Relaxed point defects in Al2Zr8N4Pb3SnMg (Pm)

Each is one defect in a periodic cell, named by the atoms that it adds and removes. Nearby atoms may have rearranged, and its site needn't be the most stable one. Unless it was free, the lattice is the bulk crystal's, which may come from another functional.

One interstitial He atom (Al8HeMg4N16Pb12Sn4Zr32), relaxed in r2SCAN with the lattice free:
77
Lattice="5.7165 6.6009 -0.0108 0 13.2018 0 9.5973 19.8027 19.2962" pbc="T T T"
Zr 1.902 3.32 2.27
Zr 1.902 6.618 2.27
Zr 4.761 8.27 2.264
Zr 1.903 9.919 2.27
Zr 4.761 11.57 2.265
Zr 1.903 13.221 2.27
Zr 4.761 14.871 2.264
Zr 4.76 18.171 2.265
N 3.816 6.616 3.536
N 3.815 9.917 3.536
N 6.66 11.57 3.524
N 3.815 13.223 3.536
N 6.663 14.87 3.523
N 3.816 16.524 3.536
N 6.664 18.171 3.521
N 6.663 21.471 3.523
Zr 2.856 8.265 4.77
Zr 5.722 9.919 4.798
Zr 2.857 11.57 4.77
Zr 5.721 13.222 4.798
Zr 2.856 14.875 4.77
Zr 5.723 16.522 4.793
Zr 2.849 18.171 4.776
Zr 5.723 19.82 4.793
Sn 4.761 11.57 7.208
Sn 4.759 14.884 7.209
Sn 4.739 18.171 7.201
Sn 4.759 21.458 7.209
Pb 7.617 16.5 7.343
Pb 7.617 19.842 7.343
Pb 7.58 13.22 7.378
Pb 7.58 23.122 7.378
Mg 9.73 16.517 9.563
He 6.725 18.171 9.641
Mg 9.73 19.825 9.563
Mg 9.671 23.115 9.574
Mg 9.671 26.429 9.574
Pb 11.524 19.821 11.907
Pb 8.602 21.462 11.931
Pb 11.498 23.108 11.932
Pb 8.606 24.772 11.935
Pb 11.498 26.435 11.932
Pb 8.602 28.082 11.931
Pb 11.523 29.722 11.907
Pb 8.628 18.171 11.951
Zr 9.588 19.824 14.486
Zr 12.436 21.469 14.463
Zr 9.582 23.122 14.487
Zr 12.436 24.772 14.461
Zr 9.582 26.421 14.487
Zr 12.436 28.074 14.463
Zr 9.588 29.72 14.486
Zr 12.433 31.373 14.459
N 10.541 21.473 15.725
N 13.395 23.121 15.717
N 10.54 24.772 15.724
N 13.395 26.422 15.717
N 10.541 28.071 15.725
N 13.393 29.724 15.719
N 10.54 31.373 15.723
N 13.393 33.022 15.719
Zr 8.637 18.171 16.989
Zr 8.637 21.472 16.991
Zr 11.496 23.122 16.983
Zr 8.635 24.772 16.991
Zr 11.496 26.422 16.983
Zr 8.637 28.072 16.991
Zr 11.496 29.723 16.984
Zr 11.496 33.023 16.984
Al 9.59 19.821 19.279
Al 9.59 23.124 19.28
Al 12.449 24.772 19.274
Al 9.59 26.42 19.28
Al 12.448 28.072 19.275
Al 9.59 29.723 19.279
Al 12.452 31.373 19.275
Al 12.448 34.674 19.275
